Relaxed structures from a DFT study of the bcc Mo(110) / D022 Al3Ta(112) junction

They can include metastable forms and reference structures, such as a clean host or a free molecule. Learned potentials proposed many of the starting structures, and made any amorphous part.

The stack (45 Al, 60 Mo and 15 Ta atoms), relaxed in r2SCAN under constraints:
120
Lattice="5.4406 0 0 0 15.2829 0 0 0 34" pbc="T T F"
Mo 0.907 1.274 6.5
Mo 3.627 1.274 6.5
Mo 0 3.821 6.5
Mo 2.72 3.821 6.5
Mo 1.814 6.368 6.5
Mo 4.534 6.368 6.5
Mo 0.907 8.915 6.5
Mo 3.627 8.915 6.5
Mo 0 11.462 6.5
Mo 2.72 11.462 6.5
Mo 1.814 14.009 6.5
Mo 4.534 14.009 6.5
Mo 0 0 8.74
Mo 2.72 0 8.74
Mo 1.814 2.547 8.74
Mo 4.534 2.547 8.74
Mo 0.907 5.094 8.74
Mo 3.627 5.094 8.74
Mo 0 7.641 8.74
Mo 2.72 7.641 8.74
Mo 1.814 10.189 8.74
Mo 4.534 10.189 8.74
Mo 0.907 12.736 8.74
Mo 3.627 12.736 8.74
Mo 0.903 1.277 10.986
Mo 3.624 1.272 10.989
Mo 0.008 3.815 10.982
Mo 2.726 3.814 10.989
Mo 1.814 6.368 10.976
Mo 4.537 6.366 10.976
Mo 0.906 8.916 10.973
Mo 3.629 8.919 10.985
Mo 2.716 11.463 10.991
Mo 5.438 11.466 10.979
Mo 1.815 14.008 10.984
Mo 4.535 14.01 10.986
Mo 1.826 2.546 13.239
Mo 4.544 2.539 13.242
Mo 0.913 5.093 13.214
Mo 3.63 5.087 13.206
Mo 0.002 7.642 13.203
Mo 2.724 7.647 13.203
Mo 1.805 10.196 13.224
Mo 4.543 10.183 13.221
Mo 0.889 12.743 13.224
Mo 3.618 12.733 13.227
Mo 0.01 15.277 13.219
Mo 2.714 15.28 13.21
Mo 3.686 1.269 15.447
Mo 0.031 3.893 15.423
Mo 1.838 6.372 15.381
Mo 4.538 6.396 15.433
Mo 3.631 8.929 15.433
Mo 2.663 11.423 15.406
Mo 4.491 13.999 15.432
Mo 0.928 1.251 15.478
Mo 2.751 3.851 15.522
Mo 0.912 8.893 15.474
Mo 5.406 11.444 15.473
Mo 1.798 14.004 15.485
Al 2.854 7.563 17.578
Al 3.214 12.828 17.616
Al 1.402 5.046 17.7
Al 4.117 5.057 17.721
Al 1.683 10.213 17.688
Al 4.401 10.226 17.688
Al 4.455 0.045 17.77
Al 1.704 0.079 17.81
Ta 0.112 2.535 17.822
Al 2.833 2.501 17.766
Ta 0.133 7.589 17.751
Ta 0.496 12.759 17.768
Al 0.179 6.152 20.027
Ta 2.903 6.202 20.033
Al 1.565 8.729 20.016
Al 4.278 8.75 20.013
Al 0.258 11.262 20.017
Ta 2.975 11.305 20.001
Al 0.242 1.076 20.072
Ta 2.963 1.092 20.086
Al 4.263 3.643 20.063
Al 1.551 3.651 20.065
Al 1.653 13.85 20.074
Al 4.368 13.844 20.066
Al 4.314 2.192 22.35
Ta 0.212 4.737 22.331
Al 2.931 4.75 22.344
Al 1.571 7.286 22.323
Al 4.295 7.288 22.324
Ta 0.225 9.83 22.313
Al 2.946 9.829 22.318
Al 1.597 12.366 22.336
Al 4.32 12.369 22.329
Ta 0.244 14.916 22.34
Al 1.588 2.194 22.35
Al 2.965 14.921 22.359
Al 1.586 0.736 24.626
Al 4.31 0.736 24.626
Al 0.228 3.283 24.626
Ta 2.948 3.283 24.626
Al 1.586 5.83 24.626
Al 4.31 5.83 24.626
Al 0.228 8.377 24.626
Ta 2.948 8.377 24.626
Al 1.586 10.924 24.626
Al 4.31 10.924 24.626
Al 0.228 13.471 24.626
Ta 2.948 13.471 24.626
Ta 0.228 1.809 26.906
Al 2.948 1.809 26.906
Al 1.59 4.356 26.906
Al 4.306 4.356 26.906
Ta 0.228 6.903 26.906
Al 2.948 6.903 26.906
Al 1.59 9.451 26.906
Al 4.306 9.451 26.906
Ta 0.228 11.998 26.906
Al 2.948 11.998 26.906
Al 1.59 14.545 26.906
Al 4.306 14.545 26.906

The stack (45 Al, 60 Mo and 15 Ta atoms), relaxed in r2SCAN under constraints:
120
Lattice="5.4406 0 0 0 15.2829 0 0 0 34" pbc="T T F"
Mo 0.907 1.274 6.5
Mo 3.627 1.274 6.5
Mo 0 3.821 6.5
Mo 2.72 3.821 6.5
Mo 1.814 6.368 6.5
Mo 4.534 6.368 6.5
Mo 0.907 8.915 6.5
Mo 3.627 8.915 6.5
Mo 0 11.462 6.5
Mo 2.72 11.462 6.5
Mo 1.814 14.009 6.5
Mo 4.534 14.009 6.5
Mo 0 0 8.74
Mo 2.72 0 8.74
Mo 1.814 2.547 8.74
Mo 4.534 2.547 8.74
Mo 0.907 5.094 8.74
Mo 3.627 5.094 8.74
Mo 0 7.641 8.74
Mo 2.72 7.641 8.74
Mo 1.814 10.189 8.74
Mo 4.534 10.189 8.74
Mo 0.907 12.736 8.74
Mo 3.627 12.736 8.74
Mo 0.899 1.278 10.983
Mo 3.623 1.279 10.99
Mo 0.005 3.815 10.987
Mo 2.723 3.821 10.991
Mo 1.813 6.365 10.984
Mo 4.534 6.368 10.983
Mo 0.909 8.912 10.976
Mo 3.631 8.914 10.988
Mo 0 11.461 10.972
Mo 2.718 11.459 10.984
Mo 1.811 14.011 10.977
Mo 4.533 14.009 10.976
Mo 2.719 0.005 13.205
Mo 5.437 0.001 13.217
Mo 4.525 2.545 13.241
Mo 1.808 2.552 13.248
Mo 0.898 5.099 13.221
Mo 3.634 5.094 13.212
Mo 0.016 7.635 13.218
Mo 2.727 7.645 13.219
Mo 1.805 10.194 13.218
Mo 4.542 10.181 13.221
Mo 0.904 12.735 13.204
Mo 3.625 12.728 13.203
Mo 0.874 1.203 15.436
Mo 1.853 6.379 15.424
Mo 3.674 8.949 15.395
Mo 2.708 11.441 15.441
Mo 1.811 13.981 15.424
Mo 4.509 13.997 15.387
Mo 3.619 1.242 15.523
Mo 2.673 3.829 15.46
Mo 5.437 3.857 15.473
Mo 4.543 6.378 15.481
Mo 0.932 8.92 15.473
Mo 5.434 11.473 15.469
Al 3.047 7.565 17.599
Al 3.42 12.837 17.583
Al 2.116 0.038 17.731
Al 4.835 0.04 17.723
Al 1.733 5.042 17.747
Al 1.869 10.165 17.689
Al 4.585 10.179 17.679
Al 3.347 2.545 17.801
Ta 0.63 2.554 17.837
Al 4.479 4.995 17.781
Ta 0.324 7.621 17.759
Ta 0.7 12.798 17.751
Al 0.547 9.119 20.011
Ta 3.27 9.075 19.995
Al 1.967 11.631 20.014
Al 4.678 11.653 20.013
Al 0.612 14.223 20.034
Ta 3.327 14.176 20.04
Al 4.67 1.441 20.078
Al 1.952 1.451 20.072
Al 0.539 4.023 20.069
Ta 3.26 4.001 20.082
Al 1.87 6.533 20.051
Al 4.583 6.527 20.057
Al 3.298 0.346 22.345
Ta 0.576 0.36 22.333
Al 1.915 2.907 22.348
Al 4.639 2.905 22.35
Ta 0.547 5.464 22.335
Al 1.914 8.009 22.322
Al 4.639 8.011 22.327
Ta 0.571 10.548 22.31
Al 3.291 10.547 22.315
Al 1.937 13.09 22.324
Al 4.661 13.091 22.322
Al 3.266 5.462 22.351
Al 0.562 1.814 24.622
Ta 3.282 1.814 24.622
Al 1.92 4.361 24.622
Al 4.644 4.361 24.622
Al 0.562 6.908 24.622
Ta 3.282 6.908 24.622
Al 1.92 9.456 24.622
Al 4.644 9.456 24.622
Al 0.562 12.003 24.622
Ta 3.282 12.003 24.622
Al 1.92 14.55 24.622
Al 4.644 14.55 24.622
Al 1.924 0.741 26.902
Al 4.64 0.741 26.902
Ta 0.562 3.288 26.902
Al 3.282 3.288 26.902
Al 1.924 5.835 26.902
Al 4.64 5.835 26.902
Ta 0.562 8.382 26.902
Al 3.282 8.382 26.902
Al 1.924 10.929 26.902
Al 4.64 10.929 26.902
Ta 0.562 13.476 26.902
Al 3.282 13.476 26.902

The stack (45 Al, 60 Mo and 15 Ta atoms), relaxed in r2SCAN under constraints:
120
Lattice="5.4406 0 0 0 15.2829 0 0 0 34" pbc="T T F"
Mo 0.907 1.274 6.5
Mo 3.627 1.274 6.5
Mo 0 3.821 6.5
Mo 2.72 3.821 6.5
Mo 1.814 6.368 6.5
Mo 4.534 6.368 6.5
Mo 0.907 8.915 6.5
Mo 3.627 8.915 6.5
Mo 0 11.462 6.5
Mo 2.72 11.462 6.5
Mo 1.814 14.009 6.5
Mo 4.534 14.009 6.5
Mo 0 0 8.74
Mo 2.72 0 8.74
Mo 1.814 2.547 8.74
Mo 4.534 2.547 8.74
Mo 0.907 5.094 8.74
Mo 3.627 5.094 8.74
Mo 0 7.641 8.74
Mo 2.72 7.641 8.74
Mo 1.814 10.189 8.74
Mo 4.534 10.189 8.74
Mo 0.907 12.736 8.74
Mo 3.627 12.736 8.74
Mo 0.909 1.272 10.986
Mo 3.628 1.273 10.986
Mo 2.717 3.819 10.985
Mo 5.436 3.822 10.984
Mo 1.819 6.363 10.987
Mo 4.54 6.363 10.978
Mo 0.906 8.916 10.977
Mo 3.629 8.914 10.974
Mo 2.72 11.467 10.984
Mo 5.437 11.464 10.974
Mo 1.807 14.012 10.994
Mo 4.528 14.015 10.982
Mo 2.704 0.003 13.239
Mo 5.417 0.013 13.231
Mo 1.807 2.546 13.208
Mo 4.538 2.544 13.214
Mo 0.92 5.094 13.229
Mo 3.639 5.086 13.23
Mo 0.003 7.643 13.21
Mo 2.724 7.634 13.208
Mo 1.815 10.193 13.203
Mo 4.531 10.191 13.202
Mo 0.897 12.747 13.225
Mo 3.632 12.733 13.222
Mo 2.775 3.827 15.428
Mo 4.56 6.428 15.418
Mo 0.919 8.908 15.376
Mo 3.628 8.942 15.442
Mo 2.704 11.468 15.424
Mo 1.739 13.968 15.424
Mo 0.873 1.28 15.488
Mo 3.576 1.268 15.455
Mo 0.039 3.819 15.463
Mo 1.862 6.403 15.501
Mo 5.439 11.432 15.475
Mo 4.484 13.97 15.464
Al 1.846 10.147 17.575
Al 2.13 0.111 17.657
Al 1.692 4.989 17.697
Al 0.354 7.587 17.678
Al 3.065 7.611 17.709
Ta 4.566 10.15 17.749
Al 0.652 12.778 17.7
Al 3.375 12.791 17.686
Ta 4.855 0.014 17.785
Al 0.514 2.601 17.828
Al 3.269 2.587 17.798
Ta 4.415 5.065 17.795
Al 0.46 6.187 20.044
Al 3.167 6.189 20.048
Ta 1.828 8.746 20.018
Al 4.546 8.697 20.018
Al 0.509 11.28 20.018
Al 3.223 11.298 20.011
Al 4.64 13.805 20.028
Ta 1.918 13.852 20.01
Al 0.578 1.108 20.086
Al 3.297 1.103 20.083
Ta 1.867 3.639 20.08
Al 4.585 3.627 20.071
Ta 4.606 2.18 22.343
Al 0.505 4.743 22.346
Al 3.232 4.74 22.347
Al 1.852 7.293 22.336
Ta 4.573 7.282 22.325
Al 0.498 9.828 22.322
Al 3.223 9.831 22.323
Al 1.879 12.371 22.321
Ta 4.598 12.373 22.316
Al 0.526 14.911 22.344
Al 3.248 14.914 22.336
Al 1.886 2.189 22.364
Ta 1.873 0.735 24.628
Al 4.594 0.735 24.628
Al 0.511 3.282 24.628
Al 3.236 3.282 24.628
Ta 1.873 5.829 24.628
Al 4.594 5.829 24.628
Al 0.511 8.376 24.628
Al 3.236 8.376 24.628
Ta 1.873 10.923 24.628
Al 4.594 10.923 24.628
Al 0.511 13.47 24.628
Al 3.236 13.47 24.628
Al 0.515 1.808 26.909
Al 3.232 1.808 26.909
Al 1.873 4.355 26.909
Ta 4.594 4.355 26.909
Al 0.515 6.902 26.909
Al 3.232 6.902 26.909
Al 1.873 9.45 26.909
Ta 4.594 9.45 26.909
Al 0.515 11.997 26.909
Al 3.232 11.997 26.909
Al 1.873 14.544 26.909
Ta 4.594 14.544 26.909

The stack (45 Al, 60 Mo and 15 Ta atoms), relaxed in r2SCAN under constraints:
120
Lattice="5.4406 0 0 0 15.2829 0 0 0 34" pbc="T T F"
Mo 0.907 1.274 6.5
Mo 3.627 1.274 6.5
Mo 0 3.821 6.5
Mo 2.72 3.821 6.5
Mo 1.814 6.368 6.5
Mo 4.534 6.368 6.5
Mo 0.907 8.915 6.5
Mo 3.627 8.915 6.5
Mo 0 11.462 6.5
Mo 2.72 11.462 6.5
Mo 1.814 14.009 6.5
Mo 4.534 14.009 6.5
Mo 0 0 8.74
Mo 2.72 0 8.74
Mo 1.814 2.547 8.74
Mo 4.534 2.547 8.74
Mo 0.907 5.094 8.74
Mo 3.627 5.094 8.74
Mo 0 7.641 8.74
Mo 2.72 7.641 8.74
Mo 1.814 10.189 8.74
Mo 4.534 10.189 8.74
Mo 0.907 12.736 8.74
Mo 3.627 12.736 8.74
Mo 0.913 1.272 10.984
Mo 3.631 1.267 10.973
Mo 2.718 3.823 10.971
Mo 5.434 3.819 10.983
Mo 1.812 6.37 10.976
Mo 4.528 6.374 10.984
Mo 0.903 8.917 10.993
Mo 3.617 8.925 10.986
Mo 0.01 11.461 10.994
Mo 2.725 11.458 10.986
Mo 1.818 14.006 10.98
Mo 4.539 14.002 10.99
Mo 1.825 2.536 13.208
Mo 4.523 2.546 13.208
Mo 0.891 5.095 13.208
Mo 3.606 5.101 13.209
Mo 2.713 7.644 13.222
Mo 5.428 7.647 13.196
Mo 1.814 10.196 13.247
Mo 4.537 10.193 13.239
Mo 0.93 12.722 13.23
Mo 3.638 12.728 13.229
Mo 0.014 15.279 13.214
Mo 2.734 15.276 13.212
Mo 0.929 1.295 15.429
Mo 5.399 3.787 15.361
Mo 1.733 6.357 15.388
Mo 3.64 8.888 15.432
Mo 1.859 14.035 15.443
Mo 4.587 14.011 15.4
Mo 3.649 1.271 15.467
Mo 2.689 3.819 15.462
Mo 4.488 6.354 15.487
Mo 0.894 8.911 15.473
Mo 0.032 11.491 15.514
Mo 2.757 11.467 15.511
Al 0.735 5.063 17.535
Al 2.577 7.585 17.547
Al 4.566 10.111 17.649
Al 0.146 15.258 17.576
Al 1.816 2.568 17.68
Al 4.54 2.573 17.659
Ta 3.456 5.076 17.741
Al 5.32 7.63 17.651
Al 3.927 12.749 17.68
Al 1.21 12.78 17.705
Ta 1.829 10.13 17.757
Ta 2.867 15.27 17.757
Al 3.242 8.943 19.896
Al 1.654 1.198 20.012
Al 4.382 1.174 20.008
Ta 0.395 3.731 19.981
Al 3.118 3.698 20.007
Al 1.842 6.305 19.956
Al 4.563 6.34 19.98
Ta 0.533 8.871 20.03
Ta 0.243 13.948 20.039
Al 4.463 11.447 20.072
Al 1.691 11.476 20.115
Al 2.97 13.932 20.053
Ta 3.138 7.416 22.244
Al 0.357 2.315 22.306
Ta 3.075 2.301 22.295
Al 1.751 4.857 22.281
Al 4.469 4.855 22.288
Al 0.418 7.395 22.306
Al 1.77 9.946 22.324
Al 4.488 9.95 22.309
Al 0.352 12.516 22.344
Ta 3.077 12.493 22.313
Al 4.415 15.05 22.314
Al 1.699 15.051 22.326
Ta 0.375 0.858 24.598
Al 3.095 0.858 24.598
Al 1.737 3.406 24.598
Al 4.453 3.406 24.598
Ta 0.375 5.953 24.598
Al 3.095 5.953 24.598
Al 1.737 8.5 24.598
Al 4.453 8.5 24.598
Ta 0.375 11.047 24.598
Al 3.095 11.047 24.598
Al 1.737 13.594 24.598
Al 4.453 13.594 24.598
Al 1.733 1.932 26.879
Al 4.457 1.932 26.879
Al 0.375 4.479 26.879
Ta 3.095 4.479 26.879
Al 1.733 7.026 26.879
Al 4.457 7.026 26.879
Al 0.375 9.573 26.879
Ta 3.095 9.573 26.879
Al 1.733 12.121 26.879
Al 4.457 12.121 26.879
Al 0.375 14.668 26.879
Ta 3.095 14.668 26.879

One of the parted halves (60 Mo atoms), relaxed in r2SCAN with the first 24 atoms held:
60
Lattice="5.4406 0 0 0 15.2829 0 0 0 34" pbc="T T F"
Mo 0.907 1.274 6.5
Mo 3.627 1.274 6.5
Mo 0 3.821 6.5
Mo 2.72 3.821 6.5
Mo 1.814 6.368 6.5
Mo 4.534 6.368 6.5
Mo 0.907 8.915 6.5
Mo 3.627 8.915 6.5
Mo 0 11.462 6.5
Mo 2.72 11.462 6.5
Mo 1.814 14.009 6.5
Mo 4.534 14.009 6.5
Mo 0 0 8.74
Mo 2.72 0 8.74
Mo 1.814 2.547 8.74
Mo 4.534 2.547 8.74
Mo 0.907 5.094 8.74
Mo 3.627 5.094 8.74
Mo 0 7.641 8.74
Mo 2.72 7.641 8.74
Mo 1.814 10.189 8.74
Mo 4.534 10.189 8.74
Mo 0.907 12.736 8.74
Mo 3.627 12.736 8.74
Mo 0.907 1.274 10.981
Mo 3.627 1.273 10.981
Mo 0 3.82 10.981
Mo 2.72 3.821 10.98
Mo 1.813 6.367 10.98
Mo 4.534 6.368 10.98
Mo 0.907 8.915 10.98
Mo 3.627 8.915 10.98
Mo 0 11.462 10.981
Mo 2.72 11.462 10.98
Mo 1.813 14.009 10.981
Mo 4.534 14.009 10.981
Mo 0 0 13.23
Mo 2.72 0 13.23
Mo 1.813 2.547 13.23
Mo 4.534 2.547 13.23
Mo 0.907 5.094 13.23
Mo 3.627 5.094 13.23
Mo 0 7.641 13.23
Mo 2.72 7.641 13.229
Mo 1.813 10.188 13.23
Mo 4.534 10.188 13.23
Mo 0.907 12.736 13.23
Mo 3.627 12.735 13.23
Mo 0.907 1.273 15.368
Mo 3.627 1.273 15.367
Mo 0 3.821 15.367
Mo 2.72 3.821 15.367
Mo 1.814 6.368 15.366
Mo 4.534 6.368 15.367
Mo 0.906 8.915 15.366
Mo 3.626 8.914 15.366
Mo 2.72 11.462 15.367
Mo 5.44 11.461 15.367
Mo 1.813 14.009 15.367
Mo 4.534 14.009 15.368

One of the parted halves (45 Al and 15 Ta atoms), relaxed in r2SCAN with the first 24 atoms held:
60
Lattice="5.4406 0 0 0 15.2829 0 0 0 34" pbc="T T F"
Al 1.586 0.736 24.626
Al 4.31 0.736 24.626
Al 0.228 3.283 24.626
Ta 2.948 3.283 24.626
Al 1.586 5.83 24.626
Al 4.31 5.83 24.626
Al 0.228 8.377 24.626
Ta 2.948 8.377 24.626
Al 1.586 10.924 24.626
Al 4.31 10.924 24.626
Al 0.228 13.471 24.626
Ta 2.948 13.471 24.626
Ta 0.228 1.809 26.906
Al 2.948 1.809 26.906
Al 1.59 4.356 26.906
Al 4.306 4.356 26.906
Ta 0.228 6.903 26.906
Al 2.948 6.903 26.906
Al 1.59 9.451 26.906
Al 4.306 9.451 26.906
Ta 0.228 11.998 26.906
Al 2.948 11.998 26.906
Al 1.59 14.545 26.906
Al 4.306 14.545 26.906
Al 2.941 2.572 17.531
Al 2.941 7.668 17.531
Al 2.939 12.762 17.532
Al 1.528 0.042 17.745
Al 4.352 0.041 17.744
Al 1.528 5.137 17.746
Al 4.353 5.136 17.746
Al 1.527 10.231 17.746
Al 4.351 10.23 17.746
Ta 0.22 2.532 17.861
Ta 0.22 7.626 17.861
Ta 0.219 12.72 17.862
Ta 2.941 1.091 20.034
Al 1.584 3.63 20.026
Al 4.3 3.631 20.026
Ta 2.942 6.185 20.034
Al 1.584 8.725 20.026
Al 4.299 8.725 20.026
Ta 2.941 11.279 20.034
Al 1.584 13.819 20.026
Al 4.299 13.819 20.026
Al 0.221 1.053 20.057
Al 0.221 6.151 20.059
Al 0.22 11.244 20.058
Al 1.584 2.184 22.329
Al 4.306 2.184 22.329
Ta 0.225 4.73 22.346
Al 2.945 4.721 22.321
Al 1.584 7.279 22.329
Al 4.305 7.278 22.33
Ta 0.225 9.825 22.346
Al 2.945 9.819 22.323
Al 1.584 12.373 22.329
Al 4.306 12.372 22.329
Ta 0.225 14.919 22.346
Al 2.945 14.911 22.322
